Relaxed structures from a DFT study of the ligand transfer F* + Al(CH3)3 → CH3* + AlF(CH3)2, which hands CH3 to a top Al atom (originally bonded to 5 F) on α-AlF3(01-12) at its fivefold site

They can include metastable forms and reference structures, such as a clean host or a free molecule. Learned potentials proposed many of the starting structures, and made any amorphous part.

A slab (Al49C3F144H9), relaxed in r2SCAN+rVV10 with the first 56 atoms held:
205
Lattice="13.872 0 0 0.5614 13.8607 0 0 0 27.5" pbc="T T F"
F 6.68 0.451 6
F 13.616 0.451 6.001
F 3.353 3.916 6
F 10.285 3.914 6.001
F 6.958 7.379 6.001
F 13.898 7.383 6
F 3.633 10.847 6
F 10.57 10.849 6
F 1.965 0.369 7.363
F 8.901 0.369 7.363
F 3.991 1.794 7.396
F 10.927 1.794 7.397
F 5.574 3.834 7.363
F 12.509 3.834 7.362
F 0.663 5.26 7.395
F 7.6 5.259 7.396
F 2.246 7.3 7.363
F 9.181 7.299 7.362
F 4.272 8.725 7.396
F 11.207 8.725 7.395
F 5.854 10.765 7.363
F 12.791 10.765 7.363
F 0.944 12.19 7.396
F 7.88 12.19 7.396
Al 0.153 0.141 7.579
Al 7.089 0.141 7.579
Al 3.762 3.606 7.579
Al 10.697 3.606 7.58
Al 0.434 7.072 7.579
Al 7.37 7.071 7.579
Al 4.042 10.536 7.579
Al 10.978 10.537 7.579
Al 3.605 0.18 7.966
Al 10.541 0.18 7.967
Al 0.277 3.646 7.966
Al 7.214 3.645 7.967
Al 3.886 7.111 7.966
Al 10.822 7.111 7.965
Al 0.559 10.576 7.966
Al 7.494 10.576 7.966
F 6.93 1.913 8.076
F 13.866 1.913 8.076
F 2.002 3.298 8.083
F 8.938 3.297 8.086
F 3.603 5.378 8.076
F 10.539 5.378 8.075
F 5.611 6.763 8.085
F 12.546 6.763 8.082
F 7.211 8.843 8.075
F 14.147 8.843 8.077
F 2.283 10.227 8.084
F 9.219 10.228 8.083
F 3.883 12.308 8.076
F 10.819 12.308 8.077
F 5.891 13.693 8.084
F 12.827 13.693 8.084
F 4.147 3.337 9.415
F 0.816 6.801 9.421
F 7.746 6.81 9.425
F 4.419 10.271 9.425
F 11.356 10.266 9.417
F 1.097 13.727 9.419
F 8.025 13.735 9.423
F 11.055 3.367 9.476
F 3.291 0.605 9.615
F 10.228 0.597 9.615
F 6.924 4.073 9.619
F 13.833 4.082 9.606
F 3.569 7.539 9.614
F 10.509 7.513 9.618
F 7.176 10.999 9.614
F 14.117 10.998 9.616
F 2.137 4.068 10.844
F 5.454 0.601 10.881
F 12.398 0.585 10.875
F 0.688 2.01 10.859
F 7.603 2.017 10.883
F 4.275 5.486 10.879
F 5.732 7.536 10.873
F 12.677 7.523 10.867
F 0.946 8.942 10.887
F 7.878 8.951 10.884
F 2.407 10.992 10.879
F 9.34 10.998 10.876
F 4.553 12.414 10.885
F 11.492 12.402 10.866
F 9.077 4.068 10.969
F 11.216 5.475 10.961
Al 0.274 0.275 11.131
Al 7.211 0.279 11.14
Al 3.884 3.744 11.126
Al 0.55 7.201 11.134
Al 7.486 7.21 11.143
Al 4.159 10.674 11.14
Al 11.093 10.671 11.132
Al 3.743 0.284 11.349
Al 10.68 0.268 11.349
Al 0.425 3.74 11.316
Al 10.83 3.732 11.258
Al 4.023 7.215 11.347
Al 0.693 10.673 11.349
Al 7.356 3.75 11.359
Al 10.958 7.209 11.355
Al 7.628 10.679 11.351
F 3.489 2.048 11.611
F 10.434 2.012 11.629
F 5.591 3.424 11.597
F 12.577 3.388 11.615
F 7.088 5.517 11.613
F 14.054 5.5 11.618
F 2.27 6.888 11.611
F 9.199 6.898 11.621
F 3.77 8.977 11.618
F 10.703 8.979 11.591
F 5.873 10.355 11.614
F 12.813 10.35 11.61
F 7.374 12.441 11.612
F 14.324 12.437 11.618
F 2.551 13.816 11.613
F 9.484 13.804 11.609
F 6.9 0.738 12.877
F 13.844 0.755 12.867
F 3.563 4.21 12.867
F 14.113 7.649 12.879
F 7.159 7.682 12.876
F 3.848 11.14 12.88
F 10.785 11.128 12.871
F 0.892 3.476 13.03
F 10.62 4.11 13.006
F 4.124 0.014 13.073
F 7.683 3.472 13.073
F 4.409 6.944 13.07
F 11.372 7.021 13.063
F 1.086 10.39 13.067
F 8.009 10.408 13.073
F 11.629 13.798 13.059
F 11.231 2.065 14.329
F 2.115 0.647 14.427
F 9.047 0.626 14.446
F 4.264 2.15 14.408
F 5.718 4.122 14.417
F 12.769 4.147 14.381
F 7.861 5.633 14.429
F 2.389 7.581 14.395
F 9.313 7.636 14.405
F 4.535 9.081 14.431
F 5.995 11.041 14.43
F 12.945 11.045 14.397
F 1.241 12.535 14.374
F 8.142 12.542 14.412
Al 0.379 0.403 14.508
Al 7.304 0.421 14.528
Al 3.995 3.887 14.508
F 0.973 5.615 14.53
Al 0.648 7.368 14.528
Al 7.58 7.362 14.524
F 11.496 9.092 14.453
Al 4.255 10.821 14.529
Al 11.197 10.821 14.522
Al 0.588 3.847 14.798
Al 10.976 3.814 14.823
Al 3.884 0.402 14.913
Al 10.828 0.399 14.885
Al 7.49 3.866 14.908
Al 4.152 7.333 14.907
Al 11.074 7.337 14.892
Al 0.829 10.806 14.898
Al 7.765 10.8 14.915
F 9.22 3.511 15.034
F 10.726 5.601 15.001
F 5.671 0.082 15.099
F 12.647 0.071 15.102
F 0.251 2.077 15.099
F 7.138 2.055 15.134
F 2.359 3.552 15.097
F 3.833 5.528 15.119
F 5.945 7.037 15.104
F 12.907 7.02 15.113
F 0.522 9.006 15.14
F 7.433 9.006 15.14
F 2.628 10.493 15.102
F 9.565 10.494 15.092
F 4.12 12.467 15.137
F 11.076 12.456 15.136
F 3.583 0.839 16.492
F 10.587 0.779 16.493
F 0.384 4.164 16.534
F 7.172 4.276 16.493
F 3.821 7.718 16.492
F 10.817 7.721 16.496
F 0.538 11.248 16.475
F 7.484 11.218 16.5
H 12.162 2.707 16.642
C 11.504 3.574 16.763
H 11.931 4.564 16.952
H 10.697 3.339 17.45
H 13.345 0.953 17.839
H 1.135 1.568 17.865
Al 13.374 3.529 18.031
C 0.131 1.706 18.285
H 12.953 5.913 18.883
H 0.209 1.453 19.345
C 13.37 4.991 19.298
H 0.514 5.218 19.634
H 12.789 4.755 20.193

A slab (Al49C3F144H9), relaxed in r2SCAN+rVV10 with the first 56 atoms held:
205
Lattice="13.872 0 0 0.5614 13.8607 0 0 0 27.5" pbc="T T F"
F 6.68 0.451 6
F 13.616 0.451 6.001
F 3.353 3.916 6
F 10.285 3.914 6.001
F 6.958 7.379 6.001
F 13.898 7.383 6
F 3.633 10.847 6
F 10.57 10.849 6
F 1.965 0.369 7.363
F 8.901 0.369 7.363
F 3.991 1.794 7.396
F 10.927 1.794 7.397
F 5.574 3.834 7.363
F 12.509 3.834 7.362
F 0.663 5.26 7.395
F 7.6 5.259 7.396
F 2.246 7.3 7.363
F 9.181 7.299 7.362
F 4.272 8.725 7.396
F 11.207 8.725 7.395
F 5.854 10.765 7.363
F 12.791 10.765 7.363
F 0.944 12.19 7.396
F 7.88 12.19 7.396
Al 0.153 0.141 7.579
Al 7.089 0.141 7.579
Al 3.762 3.606 7.579
Al 10.697 3.606 7.58
Al 0.434 7.072 7.579
Al 7.37 7.071 7.579
Al 4.042 10.536 7.579
Al 10.978 10.537 7.579
Al 3.605 0.18 7.966
Al 10.541 0.18 7.967
Al 0.277 3.646 7.966
Al 7.214 3.645 7.967
Al 3.886 7.111 7.966
Al 10.822 7.111 7.965
Al 0.559 10.576 7.966
Al 7.494 10.576 7.966
F 6.93 1.913 8.076
F 13.866 1.913 8.076
F 2.002 3.298 8.083
F 8.938 3.297 8.086
F 3.603 5.378 8.076
F 10.539 5.378 8.075
F 5.611 6.763 8.085
F 12.546 6.763 8.082
F 7.211 8.843 8.075
F 14.147 8.843 8.077
F 2.283 10.227 8.084
F 9.219 10.228 8.083
F 3.883 12.308 8.076
F 10.819 12.308 8.077
F 5.891 13.693 8.084
F 12.827 13.693 8.084
F 4.147 3.337 9.415
F 0.816 6.801 9.421
F 7.746 6.81 9.425
F 4.419 10.271 9.424
F 11.356 10.266 9.418
F 1.097 13.727 9.419
F 8.025 13.735 9.423
F 11.055 3.367 9.476
F 3.291 0.605 9.615
F 10.228 0.597 9.615
F 6.924 4.073 9.619
F 13.833 4.082 9.606
F 3.569 7.538 9.614
F 10.509 7.513 9.618
F 7.176 10.999 9.614
F 14.117 10.998 9.616
F 2.137 4.068 10.844
F 5.454 0.601 10.88
F 12.398 0.586 10.875
F 0.688 2.01 10.859
F 7.603 2.017 10.882
F 4.275 5.486 10.879
F 5.732 7.536 10.874
F 12.677 7.523 10.866
F 0.945 8.942 10.887
F 7.878 8.951 10.885
F 2.407 10.991 10.878
F 9.34 10.999 10.876
F 4.553 12.414 10.885
F 11.492 12.403 10.866
F 9.078 4.069 10.969
F 11.216 5.475 10.962
Al 0.274 0.275 11.131
Al 7.211 0.28 11.139
Al 3.884 3.744 11.126
Al 0.55 7.201 11.133
Al 7.486 7.21 11.143
Al 4.159 10.674 11.14
Al 11.093 10.672 11.133
Al 3.743 0.283 11.349
Al 10.68 0.268 11.349
Al 0.426 3.74 11.316
Al 10.83 3.732 11.258
Al 4.023 7.215 11.347
Al 0.693 10.673 11.349
Al 7.356 3.75 11.359
Al 10.958 7.209 11.355
Al 7.628 10.679 11.351
F 3.489 2.048 11.611
F 10.434 2.012 11.629
F 5.591 3.424 11.596
F 12.577 3.388 11.615
F 7.088 5.517 11.613
F 14.054 5.499 11.618
F 2.27 6.888 11.611
F 9.199 6.899 11.622
F 3.77 8.977 11.618
F 10.703 8.979 11.591
F 5.873 10.355 11.614
F 12.813 10.35 11.61
F 7.374 12.441 11.611
F 14.324 12.437 11.618
F 2.551 13.816 11.613
F 9.483 13.804 11.609
F 6.899 0.739 12.876
F 13.845 0.755 12.867
F 3.563 4.21 12.867
F 14.113 7.649 12.878
F 7.16 7.681 12.877
F 3.847 11.14 12.879
F 10.785 11.128 12.872
F 0.892 3.475 13.03
F 10.62 4.11 13.005
F 4.124 0.014 13.073
F 7.683 3.473 13.073
F 4.409 6.944 13.07
F 11.371 7.023 13.064
F 1.086 10.39 13.068
F 8.01 10.407 13.073
F 11.629 13.799 13.059
F 11.232 2.066 14.329
F 2.116 0.647 14.428
F 9.047 0.627 14.445
F 4.264 2.15 14.408
F 5.718 4.122 14.418
F 12.769 4.147 14.382
F 7.86 5.634 14.431
F 2.389 7.582 14.393
F 9.313 7.637 14.408
F 4.535 9.081 14.432
F 5.994 11.041 14.426
F 12.945 11.045 14.399
F 1.24 12.535 14.376
F 8.142 12.542 14.408
Al 0.379 0.403 14.508
Al 7.305 0.421 14.527
Al 3.995 3.887 14.508
F 0.974 5.614 14.53
Al 0.649 7.367 14.528
Al 7.58 7.363 14.525
F 11.495 9.093 14.457
Al 4.255 10.82 14.528
Al 11.196 10.822 14.523
Al 0.588 3.845 14.798
Al 10.976 3.815 14.823
Al 3.884 0.401 14.912
Al 10.828 0.4 14.885
Al 7.49 3.866 14.909
Al 4.152 7.333 14.907
Al 11.074 7.337 14.893
Al 0.83 10.805 14.899
Al 7.765 10.801 14.914
F 9.22 3.511 15.033
F 10.725 5.601 14.998
F 5.671 0.08 15.096
F 12.646 0.071 15.102
F 0.252 2.076 15.101
F 7.138 2.055 15.133
F 2.36 3.551 15.098
F 3.833 5.527 15.118
F 5.945 7.038 15.106
F 12.907 7.019 15.111
F 0.522 9.005 15.14
F 7.433 9.008 15.141
F 2.629 10.492 15.101
F 9.564 10.497 15.093
F 4.121 12.467 15.136
F 11.077 12.457 15.136
F 3.584 0.838 16.492
F 10.585 0.782 16.492
F 0.383 4.164 16.534
F 7.172 4.274 16.494
F 3.818 7.717 16.492
F 10.821 7.717 16.498
F 0.542 11.244 16.477
F 7.48 11.223 16.498
H 12.161 2.712 16.647
C 11.502 3.579 16.765
H 11.927 4.568 16.956
H 10.693 3.343 17.451
H 13.372 0.963 17.8
H 1.153 1.588 17.929
Al 13.374 3.536 18.033
C 0.127 1.712 18.294
H 13.005 5.937 18.855
C 13.375 5.005 19.291
H 0.145 1.443 19.353
H 0.514 5.199 19.662
H 12.755 4.796 20.167

A slab (Al49C3F144H9), relaxed in r2SCAN+rVV10 with the first 56 atoms held:
205
Lattice="13.872 0 0 0.5614 13.8607 0 0 0 27.5" pbc="T T F"
F 6.68 0.451 6
F 13.616 0.451 6.001
F 3.353 3.916 6
F 10.285 3.914 6.001
F 6.958 7.379 6.001
F 13.898 7.383 6
F 3.633 10.847 6
F 10.57 10.849 6
F 1.965 0.369 7.363
F 8.901 0.369 7.363
F 3.991 1.794 7.396
F 10.927 1.794 7.397
F 5.574 3.834 7.363
F 12.509 3.834 7.362
F 0.663 5.26 7.395
F 7.6 5.259 7.396
F 2.246 7.3 7.363
F 9.181 7.299 7.362
F 4.272 8.725 7.396
F 11.207 8.725 7.395
F 5.854 10.765 7.363
F 12.791 10.765 7.363
F 0.944 12.19 7.396
F 7.88 12.19 7.396
Al 0.153 0.141 7.579
Al 7.089 0.141 7.579
Al 3.762 3.606 7.579
Al 10.697 3.606 7.58
Al 0.434 7.072 7.579
Al 7.37 7.071 7.579
Al 4.042 10.536 7.579
Al 10.978 10.537 7.579
Al 3.605 0.18 7.966
Al 10.541 0.18 7.967
Al 0.277 3.646 7.966
Al 7.214 3.645 7.967
Al 3.886 7.111 7.966
Al 10.822 7.111 7.965
Al 0.559 10.576 7.966
Al 7.494 10.576 7.966
F 6.93 1.913 8.076
F 13.866 1.913 8.076
F 2.002 3.298 8.083
F 8.938 3.297 8.086
F 3.603 5.378 8.076
F 10.539 5.378 8.075
F 5.611 6.763 8.085
F 12.546 6.763 8.082
F 7.211 8.843 8.075
F 14.147 8.843 8.077
F 2.283 10.227 8.084
F 9.219 10.228 8.083
F 3.883 12.308 8.076
F 10.819 12.308 8.077
F 5.891 13.693 8.084
F 12.827 13.693 8.084
F 4.143 3.338 9.417
F 0.814 6.804 9.421
F 7.745 6.809 9.424
F 4.421 10.272 9.424
F 11.356 10.263 9.416
F 1.098 13.727 9.419
F 8.028 13.732 9.422
F 11.049 3.362 9.476
F 3.296 0.603 9.617
F 10.219 0.607 9.609
F 6.927 4.075 9.618
F 13.845 4.071 9.613
F 3.57 7.539 9.614
F 10.509 7.515 9.618
F 7.176 11.004 9.613
F 14.115 11.001 9.615
F 5.462 0.601 10.891
F 12.396 0.581 10.873
F 0.688 2.005 10.869
F 7.607 2.014 10.88
F 2.138 4.067 10.862
F 4.276 5.487 10.879
F 5.732 7.537 10.875
F 12.673 7.526 10.868
F 0.945 8.946 10.88
F 7.878 8.952 10.878
F 2.409 10.995 10.876
F 9.341 10.996 10.874
F 4.558 12.414 10.884
F 11.491 12.402 10.852
F 9.077 4.062 10.975
F 11.211 5.472 10.956
Al 0.279 0.274 11.132
Al 7.214 0.279 11.137
Al 3.882 3.745 11.133
Al 0.548 7.202 11.137
Al 7.484 7.21 11.141
Al 4.16 10.675 11.139
Al 11.094 10.667 11.128
Al 10.678 0.268 11.323
Al 0.427 3.739 11.345
Al 10.831 3.731 11.26
Al 4.021 7.215 11.349
Al 0.695 10.672 11.347
Al 7.628 10.677 11.347
Al 3.745 0.283 11.352
Al 7.353 3.75 11.356
Al 10.957 7.205 11.356
F 3.492 2.044 11.614
F 10.437 2.003 11.638
F 5.593 3.419 11.588
F 12.57 3.382 11.608
F 7.089 5.517 11.613
F 14.046 5.503 11.615
F 2.268 6.891 11.61
F 9.198 6.9 11.618
F 3.77 8.979 11.614
F 10.704 8.979 11.599
F 5.875 10.357 11.615
F 12.812 10.355 11.611
F 7.38 12.441 11.615
F 14.323 12.436 11.615
F 2.555 13.811 11.616
F 9.489 13.8 11.607
F 6.941 0.743 12.884
F 13.832 0.737 12.869
F 3.59 4.21 12.872
F 7.163 7.686 12.875
F 14.114 7.676 12.873
F 3.851 11.143 12.878
F 10.786 11.147 12.867
F 0.874 3.461 13.048
F 10.616 4.102 13.008
F 11.607 13.777 13.046
F 4.142 0.01 13.071
F 7.66 3.469 13.072
F 4.405 6.949 13.071
F 11.363 6.995 13.064
F 1.092 10.403 13.068
F 8.013 10.399 13.069
F 12.737 4.117 14.334
F 2.13 0.649 14.404
F 11.197 2.023 14.379
F 4.281 2.145 14.41
F 0.971 5.624 14.414
F 7.855 5.63 14.429
F 2.392 7.596 14.421
F 9.316 7.624 14.4
F 4.539 9.086 14.417
F 11.507 9.084 14.403
F 6.002 11.039 14.439
F 12.946 11.054 14.389
F 1.244 12.541 14.4
F 8.155 12.536 14.378
Al 0.396 0.415 14.509
Al 7.298 0.407 14.537
Al 3.981 3.886 14.524
F 5.716 4.117 14.471
Al 0.649 7.354 14.522
Al 7.584 7.362 14.521
Al 4.257 10.819 14.527
Al 11.207 10.799 14.505
F 9.065 0.594 14.593
Al 10.856 0.346 14.82
Al 11.005 3.84 14.827
Al 3.886 0.406 14.908
Al 0.562 3.876 14.872
Al 7.493 3.867 14.906
Al 4.153 7.336 14.912
Al 11.087 7.335 14.895
Al 0.834 10.799 14.9
Al 7.773 10.795 14.904
F 9.227 3.51 14.989
F 10.734 5.604 15.05
F 12.634 0.05 15.081
F 5.677 0.064 15.104
F 7.151 2.043 15.139
F 0.24 2.052 15.112
F 2.363 3.543 15.088
F 3.834 5.538 15.122
F 5.952 7.042 15.098
F 12.904 7.025 15.105
F 0.515 9.008 15.128
F 7.446 9.009 15.146
F 2.63 10.495 15.11
F 9.579 10.492 15.081
F 4.124 12.466 15.129
F 11.09 12.444 15.155
F 3.59 0.823 16.49
F 0.321 4.245 16.483
F 7.246 4.244 16.512
F 3.862 7.753 16.496
F 10.812 7.795 16.475
F 0.514 11.242 16.475
F 7.525 11.253 16.485
F 10.679 0.674 16.559
H 12.226 2.73 16.661
C 11.376 3.414 16.771
H 10.398 3.018 17.066
H 11.668 4.237 17.417
H 0.109 1.407 17.673
H 13.854 13.638 17.823
Al 11.418 1.504 18.027
C 13.227 0.808 18.193
H 9.097 1.985 19.004
H 13.541 0.775 19.24
C 10.033 1.559 19.375
H 9.809 0.552 19.739
H 10.327 2.148 20.248

A slab (Al48CF143H3), relaxed in r2SCAN+rVV10 with the first 56 atoms held:
195
Lattice="13.872 0 0 0.5614 13.8607 0 0 0 27.5" pbc="T T F"
F 6.68 0.451 6
F 13.616 0.451 6.001
F 3.353 3.916 6
F 10.285 3.914 6.001
F 6.958 7.379 6.001
F 13.898 7.383 6
F 3.633 10.847 6
F 10.57 10.849 6
F 1.965 0.369 7.363
F 8.901 0.369 7.363
F 3.991 1.794 7.396
F 10.927 1.794 7.397
F 5.574 3.834 7.363
F 12.509 3.834 7.362
F 0.663 5.26 7.395
F 7.6 5.259 7.396
F 2.246 7.3 7.363
F 9.181 7.299 7.362
F 4.272 8.725 7.396
F 11.207 8.725 7.395
F 5.854 10.765 7.363
F 12.791 10.765 7.363
F 0.944 12.19 7.396
F 7.88 12.19 7.396
Al 0.153 0.141 7.579
Al 7.089 0.141 7.579
Al 3.762 3.606 7.579
Al 10.697 3.606 7.58
Al 0.434 7.072 7.579
Al 7.37 7.071 7.579
Al 4.042 10.536 7.579
Al 10.978 10.537 7.579
Al 3.605 0.18 7.966
Al 10.541 0.18 7.967
Al 0.277 3.646 7.966
Al 7.214 3.645 7.967
Al 3.886 7.111 7.966
Al 10.822 7.111 7.965
Al 0.559 10.576 7.966
Al 7.494 10.576 7.966
F 6.93 1.913 8.076
F 13.866 1.913 8.076
F 2.002 3.298 8.083
F 8.938 3.297 8.086
F 3.603 5.378 8.076
F 10.539 5.378 8.075
F 5.611 6.763 8.085
F 12.546 6.763 8.082
F 7.211 8.843 8.075
F 14.147 8.843 8.077
F 2.283 10.227 8.084
F 9.219 10.228 8.083
F 3.883 12.308 8.076
F 10.819 12.308 8.077
F 5.891 13.693 8.084
F 12.827 13.693 8.084
F 4.158 3.337 9.414
F 0.815 6.804 9.43
F 7.744 6.812 9.426
F 4.414 10.274 9.426
F 11.356 10.269 9.417
F 1.095 13.718 9.418
F 8.021 13.737 9.424
F 11.056 3.372 9.483
F 3.286 0.606 9.615
F 10.23 0.596 9.616
F 6.926 4.069 9.623
F 13.811 4.113 9.584
F 3.567 7.535 9.615
F 10.519 7.509 9.621
F 7.173 10.998 9.614
F 14.12 10.989 9.621
F 0.69 2.007 10.81
F 2.147 4.073 10.795
F 5.447 0.603 10.881
F 12.4 0.588 10.874
F 7.6 2.018 10.888
F 4.278 5.485 10.889
F 5.729 7.536 10.873
F 12.685 7.517 10.887
F 0.939 8.935 10.928
F 7.873 8.953 10.888
F 2.401 10.989 10.883
F 9.335 11 10.873
F 4.543 12.419 10.892
F 11.491 12.404 10.863
F 9.081 4.071 10.974
F 11.225 5.475 10.969
Al 0.269 0.276 11.129
Al 7.207 0.282 11.143
Al 3.891 3.746 11.124
Al 0.553 7.193 11.15
Al 7.486 7.211 11.145
Al 4.155 10.676 11.142
Al 11.088 10.675 11.133
Al 0.43 3.734 11.245
Al 10.833 3.734 11.281
Al 4.025 7.217 11.349
Al 3.738 0.289 11.352
Al 10.678 0.269 11.354
Al 7.363 3.751 11.368
Al 10.957 7.208 11.363
Al 0.687 10.676 11.359
Al 7.625 10.681 11.353
F 10.437 2.011 11.628
F 3.481 2.057 11.609
F 5.591 3.428 11.608
F 12.598 3.378 11.602
F 7.087 5.517 11.614
F 14.074 5.477 11.623
F 2.273 6.88 11.613
F 9.198 6.899 11.619
F 3.768 8.976 11.619
F 10.702 8.981 11.585
F 5.868 10.358 11.614
F 12.809 10.357 11.614
F 7.368 12.443 11.61
F 14.323 12.444 11.627
F 2.544 13.828 11.617
F 9.48 13.804 11.608
F 6.877 0.739 12.875
F 13.851 0.798 12.874
F 0.993 3.434 12.932
F 3.541 4.207 12.88
F 14.124 7.571 12.921
F 7.143 7.682 12.875
F 3.84 11.143 12.879
F 10.778 11.134 12.869
F 10.636 4.107 13.017
F 4.099 0.037 13.083
F 7.7 3.473 13.081
F 4.396 6.939 13.077
F 11.375 7.034 13.066
F 1.078 10.397 13.078
F 8.003 10.415 13.075
F 11.651 13.8 13.054
F 12.839 4.176 14.224
F 11.236 2.072 14.314
F 9.039 0.631 14.367
F 4.209 2.164 14.445
F 5.717 4.105 14.4
F 7.854 5.638 14.428
F 2.361 7.507 14.41
F 9.298 7.645 14.368
F 4.503 9.078 14.419
F 11.479 9.107 14.438
F 5.982 11.032 14.426
F 12.941 11.044 14.41
F 8.123 12.549 14.423
F 1.212 12.557 14.367
Al 0.355 0.424 14.521
Al 7.304 0.43 14.525
F 2.087 0.668 14.46
Al 3.997 3.897 14.522
Al 7.573 7.365 14.523
Al 4.246 10.821 14.528
Al 11.186 10.833 14.524
Al 0.6 3.809 14.593
Al 0.622 7.365 14.592
F 0.913 5.571 14.801
Al 3.872 0.399 14.932
Al 10.805 0.43 14.883
Al 11.026 3.821 14.895
Al 7.516 3.869 14.921
Al 4.147 7.333 14.911
Al 11.044 7.351 14.899
Al 0.821 10.823 14.905
Al 7.756 10.803 14.922
F 10.733 5.619 14.992
F 5.66 0.105 15.095
F 12.642 0.122 15.142
F 7.154 2.059 15.142
F 0.259 2.15 15.13
F 9.245 3.533 15.076
F 2.3 3.595 15.131
F 3.837 5.521 15.144
F 5.935 7.043 15.105
F 12.876 7.06 15.147
F 7.426 9.008 15.139
F 2.619 10.509 15.102
F 9.554 10.512 15.097
F 4.112 12.47 15.13
F 11.08 12.472 15.118
F 0.538 9.015 15.159
F 3.565 0.818 16.512
F 10.467 0.778 16.471
F 7.135 4.296 16.485
F 3.802 7.735 16.488
F 10.747 7.781 16.48
F 7.452 11.222 16.501
F 0.547 11.272 16.481
C 11.748 3.646 16.711
H 12.507 4.415 16.93
H 12.178 2.671 16.95
H 10.97 3.81 17.462
